Computed properties of Pt3S4O2 (R3)

This crystal was built from NiO2 (C2/m; itself a constructed crystal) by replacing Ni by Pt, then replacing 66.7% of the O by S in an ordered pattern.

The geometry is from r2SCAN+D3(BJ) (our DFT code, 500 eV cutoff) under symmetry constraints. Values from the hybrid HSE06+D3(BJ) (our DFT code) and rVV10 (our DFT code) follow a separate relaxation.

Computing times, on virtual CPUs of a shared AMD EPYC server
Method | k-points | One run
r2SCAN+D3(BJ) (our DFT code) | 6×6×6 | 70 s on 1 CPU
r2SCAN+D3(BJ) (VASP) | 6×6×6 | not given
rVV10 (our DFT code) | 6×6×6 | 38 s on 1 CPU
r2SCAN+rVV10 (our DFT code) | 6×6×6 | 43 s on 1 CPU
TASK (VASP) | 6×6×6 | not given
DD-r2SCANH (VASP) | 3×3×3 | not given
HSE06+D3(BJ) (our DFT code) | 3×3×3 | 38 s on 1 CPU
One run is the wall time to compute the 9-atom cell from scratch, at fixed geometry with those k-points, plus any analysis of its bands, orbitals and charges, which differs between methods. One run of DD-r2SCANH (VASP) leaves out the run for its permittivity. Semilocal runs correct the energies, forces and stresses of HSE06+D3(BJ) (our DFT code) for a coarse k-mesh, and a single run's time leaves them out.

Spin-orbit coupling is left out of the properties listed below, though the crystal holds Pt. The formation energy's elemental references include the S8 molecule. HSE06+D3(BJ) (our DFT code): In tests on layered crystals, this functional made a layer's own lattice about 1% too small, and put the layers about 3% too close. The HSE06+D3(BJ) k-mesh is coarse, which can put its gap about 0.05 eV off.

data_Pt3S4O2
_symmetry_space_group_name_H-M 'R3'
_symmetry_Int_Tables_number 146
_cell_length_a 5.894
_cell_length_b 5.894
_cell_length_c 14.355
_cell_angle_alpha 90
_cell_angle_beta 90
_cell_angle_gamma 120
loop_
_atom_site_label
_atom_site_fract_x
_atom_site_fract_y
_atom_site_fract_z
S1 0.0111 0.3422 0.2526
S2 0 0 0.7588
O1 0 0 0.0707
O2 0 0 0.4029
Pt1 0.3247 0.3328 0.0033

Pt has 2 O at 2.16 to 2.17 and 4 S at 2.30 to 2.38 Å.

Property | r2SCAN+D3(BJ) | HSE06+D3(BJ) | rVV10
Band gap (eV) | 1.03 | 1.68 | 0.74
Formation energy (eV/atom) | −0.476 | −0.405 | −0.471
Volume per atom (Å³) | 16.00 | 15.11 | 16.61
Bulk modulus (GPa) | n/a | 73 | 60
Harmonic-mean electron mass (m_e) | 0.571 | 0.493 | 0.563
Harmonic-mean hole mass (m_e) | 0.99 | 0.75 | 0.85

In r2SCAN+D3(BJ) the gap is indirect; the valence edge is mainly O p, S p and Pt d; the conduction edge is mainly Pt d and S p.

At 0 K, r2SCAN+D3(BJ) finds no imaginary vibration at the zone centre.